Relaxed structures from a DFT study of interstitial H near the interface of amorphous HfO2 on amorphous SiO2

They can include metastable forms and reference structures, such as a clean host or a free molecule. Learned potentials proposed many of the starting structures, and made any amorphous part.

A periodic cell (HHf80O300Si70, charge -1), relaxed in HSE06:
451
Lattice="11 11 0 -11 11 0 0 0 24.3671" pbc="T T T"
O -3.948 14.674 0.054
O 7.005 14.668 0.055
Hf -2.929 18.317 0.127
Hf -3.033 7.375 0.159
Hf -7.901 10.769 0.167
Hf 3.389 10.789 0.246
Si -3.036 13.33 0.176
Si 8.022 13.405 0.187
O 0.784 19.734 0.194
O 1.264 14.279 0.546
O 1.113 3.441 0.613
O 0.935 8.834 0.743
Hf -6.731 7.628 0.811
O -4.027 12.227 0.911
Hf 4.37 7.633 0.965
O 7.108 12.269 0.962
Hf -0.201 21.227 1.026
O -1.691 2.869 1.092
O -1.72 13.711 1.088
Hf -0.447 4.73 1.163
O -4.821 8.019 1.213
O 6.291 8.043 1.207
Hf -0.436 15.479 1.158
O 1.747 11.387 1.325
O -1.938 19.741 1.327
O -2.063 8.666 1.449
O -9.518 11.295 1.362
O -2.353 5.841 1.515
Hf -3.772 10.061 1.512
Hf 7.337 10.1 1.458
Hf -0.098 10.566 1.524
O -2.314 16.834 1.504
O -7.77 9.193 1.853
O 3.573 9.377 1.877
O 9.19 11.183 1.93
O -7.097 11.864 1.868
O 4.118 11.946 1.852
O -2.032 11.115 1.997
Hf 2.433 13.227 2.021
Hf -8.744 13.222 2.058
O 0.604 16.831 2.226
O 0.588 6.028 2.281
O 3.458 17.668 2.418
O 3.407 6.763 2.5
O -6.731 14.345 2.452
O 4.217 14.416 2.518
Hf -5.37 12.895 2.674
Hf 5.744 12.969 2.714
O 0.241 20.027 2.788
O -5.264 10.738 2.9
O 5.926 10.821 2.935
O -3.669 13.99 2.938
O 0.051 12.223 2.989
O 7.457 14.028 3.028
Hf -1.684 1.91 3.072
O 0.318 1.891 3.086
O 0.146 9.207 3.062
Hf -1.842 12.853 3.133
Hf 1.674 18.606 3.149
O 1.961 3.921 3.241
O -1.136 4.197 3.247
Hf 1.595 7.721 3.218
O 7.614 9.14 3.241
O -1.23 15.077 3.199
Hf -3.166 15.954 3.18
Hf -3.064 5 3.269
O 1.413 14.409 3.306
Hf -1.599 19.264 3.35
Hf -1.704 8.335 3.439
O -3.509 9.168 3.37
Hf -7.394 10.449 3.434
Hf 3.789 10.533 3.511
Hf 3.832 4.999 3.602
O -5.072 16.481 3.606
O -4.978 5.538 3.665
Hf 4.06 16.143 3.681
O 2.588 12.094 3.869
O -8.439 12.093 3.95
Hf 0.448 5.063 4.289
O 8.244 11.584 4.317
Hf 0.362 15.978 4.259
O -2.653 17.654 4.286
O -2.652 6.713 4.378
O -0.092 7.155 4.416
O 2.762 8.869 4.432
O -2.9 11.595 4.379
O -0.069 18.092 4.366
O -8.317 8.727 4.466
O 2.197 16.933 4.528
O -5.607 12.638 4.647
O 5.337 12.705 4.611
O 2.177 6.11 4.673
Hf 6.742 10.063 4.815
Hf -4.441 10.162 4.857
Hf 1.082 12.938 4.92
Hf 1.098 1.931 5.059
O -1.029 2.304 5.225
O -6.439 10.175 5.174
O 4.752 10.181 5.204
O -1.046 13.289 5.156
O -7.071 14.918 5.342
O 3.87 14.89 5.295
O -1.709 20.067 5.254
O 6.162 8.167 5.401
O -1.705 9.117 5.356
O -3.377 15.403 5.4
O -3.337 4.471 5.476
O -4.904 8.214 5.473
O 4.47 6.326 5.595
Hf -4.495 17.207 5.597
O 4.473 17.295 5.551
O 1.297 3.86 5.715
Hf -4.451 6.275 5.719
O -10.718 11.155 5.725
O 0.273 11.16 5.69
O 1.251 14.845 5.74
O -0.781 5.315 6.016
O -0.835 16.263 5.962
Hf -6.933 8.373 6.112
Hf 4.128 8.385 6.106
Hf -1.826 11.303 6.072
Hf 9.183 11.397 6.084
Hf -1.155 7.313 6.222
Hf -1.21 18.261 6.151
Hf -6.543 13.194 6.321
Hf 4.421 13.209 6.32
Hf -1.944 14.6 6.534
Hf 2.709 16.134 6.535
Hf -1.882 3.649 6.574
Hf 2.78 5.182 6.583
O 2.405 12.634 6.583
O -3.731 10.64 6.701
O 7.303 10.685 6.657
O -8.55 12.645 6.654
O -2.976 17.738 7.019
O -2.935 6.816 7.081
O 0.477 8.052 7.144
O 0.397 19 7.119
Hf 0.83 10.091 7.229
O -2.636 12.814 7.151
O 8.348 12.878 7.163
O 2.78 9.714 7.326
Hf 0.76 21.029 7.282
O -8.282 9.686 7.372
O 3.099 18.001 7.393
O 3.19 7.024 7.49
O -6.129 11.545 7.532
O 4.881 11.571 7.515
O -5.095 13.865 7.601
O 5.886 13.897 7.569
O -1.19 10.322 7.772
O 9.758 10.343 7.772
O -5.965 8.728 7.889
O 5.087 8.752 7.868
O 3.406 14.686 7.903
O 0.042 3.071 7.992
O 3.415 3.7 7.954
O 1.265 5.521 8.013
O 0.013 14.032 8.001
O 1.23 16.486 8.007
O -5.157 5.788 8.059
O -5.204 16.743 8.116
Hf -4.244 11.964 8.227
Hf 6.751 11.999 8.211
O -2.189 15.25 8.44
Hf 1.843 2.236 8.519
O -2.172 4.262 8.495
Hf 1.827 13.24 8.471
O -10.141 11.466 8.704
O 0.901 11.451 8.702
Hf 1.677 7.417 8.792
Hf 1.662 18.391 8.763
Hf -6.997 10.319 8.937
Hf 4.028 10.336 8.921
Hf -3.227 17.01 8.915
Hf -3.198 6.042 8.952
Hf -0.152 4.64 9.24
Hf -5.893 14.997 9.241
Hf 5.11 15.012 9.206
Hf -0.192 15.614 9.219
O -1.198 6.5 9.266
Hf -6.094 7.366 9.339
Hf 4.893 7.359 9.3
O -1.236 17.47 9.287
O -7.676 12.251 9.52
O 3.336 12.274 9.487
O 0.415 19.933 9.536
O 0.426 8.937 9.607
O -4.924 10.426 9.587
O 6.1 10.449 9.566
O -2.581 12.093 9.65
O 8.43 12.136 9.637
O -7.822 8.452 9.661
O 3.189 8.499 9.653
Hf -0.901 10.79 9.738
Hf 10.068 10.83 9.744
O -4.065 7.598 9.813
O 6.929 7.587 9.781
O 3.804 16.771 9.896
O 3.8 5.787 9.956
O 5.975 13.212 10.017
O -5.042 13.185 10.06
O -4.131 4.629 10.168
O -4.104 15.594 10.177
O 1.395 3.538 10.292
O 1.388 14.538 10.264
O 1.076 6.26 10.488
O 1.077 17.271 10.481
O 9.061 9.265 10.637
Hf -3.033 13.877 10.588
Hf 7.988 13.925 10.556
O -1.937 9.26 10.661
O -1.145 3.701 10.891
Hf -0.583 7.668 10.902
O -1.166 14.672 10.874
Hf -0.592 18.675 10.881
Hf 7.046 9.34 10.963
Hf -3.947 9.353 10.987
O -7.009 14.623 11.018
O 3.992 14.633 10.982
O -0.176 11.899 11.149
O -0.188 0.914 11.166
O 3.905 10.583 11.247
O -5.875 8.322 11.297
O 5.127 8.331 11.274
O -7.116 10.563 11.275
Hf 2.609 5.065 11.45
Hf -6.8 12.649 11.393
Hf 4.202 12.663 11.366
Hf 2.598 16.059 11.422
Hf 0.284 2.622 11.911
O -2.02 6.624 11.896
Hf 0.283 13.615 11.874
O -1.994 17.646 11.939
O 7.346 10.87 12.141
Si -6.815 9.291 12.216
Si 4.187 9.305 12.187
O -3.667 10.876 12.173
O 2.38 12.882 12.331
O -8.623 12.884 12.358
O 7.865 13.421 12.411
O -3.159 13.417 12.452
O 0.378 7.854 12.585
O 0.362 18.95 12.56
O -5.574 12.543 12.917
O 5.449 12.555 12.874
O 1.018 4.357 12.998
O 3.498 5.907 13.006
O -3.718 8.204 12.972
O 7.265 8.203 12.976
O 2.931 8.711 13.008
Si 7.011 12.174 13.017
O 1.028 15.355 12.95
O 3.5 16.873 12.992
O -8.052 8.679 13.052
Si -4.011 12.171 13.059
Si -2.593 7.044 13.318
Si -2.581 18.082 13.349
O -5.777 9.726 13.418
O 5.219 9.738 13.396
O 0.342 1.926 13.8
Si 1.848 12.436 13.829
O 0.33 12.936 13.765
Si -9.142 12.419 13.856
O -9.039 10.844 13.993
O 1.95 10.864 13.993
O -3.285 5.848 14.146
Si 0.073 7.6 14.135
Si -4.817 8.653 14.137
Si 6.175 8.679 14.14
Si 0.07 18.642 14.105
O -3.25 16.909 14.226
O -1.532 7.786 14.298
O -1.348 15.177 14.277
O -1.526 18.854 14.31
O -1.343 4.17 14.35
Si 4.33 6.059 14.371
O -5.618 7.287 14.368
O 5.363 7.327 14.428
Si -8.684 9.351 14.398
Si 2.307 9.364 14.368
Si 0.249 15.582 14.402
Si 4.346 17.021 14.351
Si 0.256 4.569 14.46
O 7.462 11.909 14.549
O -3.566 11.899 14.59
O -5.905 15.645 14.607
O 5.079 15.591 14.602
O 0.425 17.166 14.608
O 0.439 6.149 14.7
O 0.98 8.657 14.938
O -8.172 13.106 14.926
O 2.797 13.164 14.891
O 0.988 19.646 14.957
Si -2.606 4.791 15.176
Si -2.558 15.795 15.183
O -3.941 9.359 15.295
O 7.069 9.393 15.283
O -7.618 9.338 15.609
O 3.399 9.337 15.555
O 3.453 6.297 15.731
Si 7.713 10.855 15.722
O 3.533 17.304 15.742
O -3.773 3.814 15.764
O 0.743 3.886 15.839
Si -3.381 10.839 15.769
O -3.756 14.865 15.786
O 0.727 14.917 15.794
Si 5.606 14.885 15.969
Si -5.374 14.955 15.978
O 9.265 10.92 16.214
O -1.856 10.913 16.337
O 4.933 13.436 16.275
O -6.013 13.494 16.27
O -1.953 5.576 16.425
Si -7.544 13.001 16.406
Si 3.374 13.007 16.387
O -1.789 16.44 16.45
O 0.372 1.424 16.848
O 0.249 12.486 16.84
O 3.047 11.529 16.917
Si 3.376 9.969 17.04
O -4.298 11.245 17.027
O 6.913 11.28 17.048
O -7.768 11.528 17
Si 0.95 2.938 17.125
Si -7.643 9.938 17.106
Si 0.871 13.984 17.101
Si 4.151 6.216 17.197
O 5.066 15.782 17.221
O -5.944 15.862 17.215
Si 4.306 17.222 17.173
O -5.463 7.258 17.35
O 2.55 2.929 17.374
Si 10.07 11.636 17.438
O 2.472 13.935 17.364
O 5.207 7.408 17.483
Si -1.033 11.717 17.486
O 4.801 9.93 17.709
O -6.256 9.683 17.828
Si -1.996 5.738 18.021
O -8.697 9.122 18.021
O 2.404 9.088 17.975
Si -2.101 16.768 17.995
O -3.499 17.504 18.046
Si -4.862 10.333 18.213
Si 6.231 10.384 18.18
O -1.902 12.888 18.222
O -1.769 1.777 18.255
O 3.028 6.469 18.336
O 3.237 17.589 18.32
O 0.233 3.442 18.488
O -0.675 6.507 18.529
O -3.233 6.588 18.497
O 7.03 9.014 18.512
O -3.931 9.051 18.53
O 0.134 14.517 18.451
Si -4.485 7.531 18.61
Si 6.41 7.521 18.557
O 10.431 10.528 18.561
O -0.957 17.706 18.601
O -2.211 4.303 18.705
O -0.617 10.705 18.681
O -2.287 15.411 18.839
Si 2.62 7.888 19.048
Si -1.244 3.084 19.067
Si -1.329 14.151 19.073
Si 2.602 18.898 19.058
O -5.037 11.234 19.515
O 6.097 11.259 19.502
O 1.249 18.414 19.723
O 1.256 7.669 19.821
Si -0.282 7.262 19.898
O -5.172 7.18 20.025
Si -0.313 18.243 19.974
O 5.957 7.113 20.061
Si 10.061 10.279 20.129
O -7.423 8.419 20.249
O 3.713 8.371 20.151
O -1.119 8.622 20.166
Si -1.113 10.231 20.155
O -0.926 19.684 20.387
O -2.602 10.75 20.485
O 8.562 10.798 20.45
O -1.281 2.912 20.685
Si -4.013 11.493 20.718
Si 7.144 11.518 20.682
O -1.331 13.851 20.676
O -3.803 13.076 20.794
O 7.282 13.107 20.793
O -10.884 11.103 21.037
O -0.508 6.253 21.143
Si -6.315 7.586 21.089
Si 4.779 7.573 21.076
O -0.53 17.127 21.127
O -0.119 10.853 21.276
Si -2.591 2.884 21.642
Si -2.649 13.827 21.631
O 3.988 6.327 21.724
O 3.932 17.282 21.675
O -3.172 4.339 22.01
O 6.449 10.978 22.02
O -3.208 15.294 21.971
H 1.222 19.833 21.989
O -4.724 10.987 22.061
O -5.584 8.485 22.231
O 5.451 8.539 22.202
Si -10.356 11.565 22.51
O 0.921 2.192 22.571
O 1.037 12.853 22.597
O 5.207 15.224 22.607
Si -0.402 6.694 22.699
O 0.966 7.616 22.75
Si 0.447 11.331 22.704
O 2.619 15.089 22.722
O -5.798 15.237 22.673
Si -0.358 17.2 22.742
Si 3.881 16.14 22.837
O 2.592 4.269 22.853
Si 3.923 5.207 22.907
O -8.915 10.902 22.852
Si -4.968 9.749 23.038
Si 6.201 9.741 22.985
O 1.764 10.309 23.03
O -2.482 13.01 23.037
Si -4.321 4.62 23.129
O -1.664 7.554 23.137
O 8.582 13.085 23.057
Si -4.297 15.613 23.13
O 1.18 17.642 23.08
O -1.422 18.278 23.265
Si 1.567 19.217 23.261
Si 2.011 13.803 23.489
O -4.183 17.151 23.511
Si 1.903 2.99 23.578
O -4.242 6.143 23.559
O 10.578 11.11 23.625
O -0.615 15.854 23.606
O -0.316 5.446 23.722
O -7.884 8.502 23.708
Si 1.618 8.733 23.671
O 7.562 9.314 23.753
O -3.595 9.382 23.831
O 3.226 8.632 23.895
O -0.491 11.077 23.959
O 3.168 12.845 24.109
O 5.337 10.308 24.248
O 4.037 5.971 24.314
O -5.927 10.21 24.264
O -8.037 12.997 24.316
O 3.965 16.884 24.258
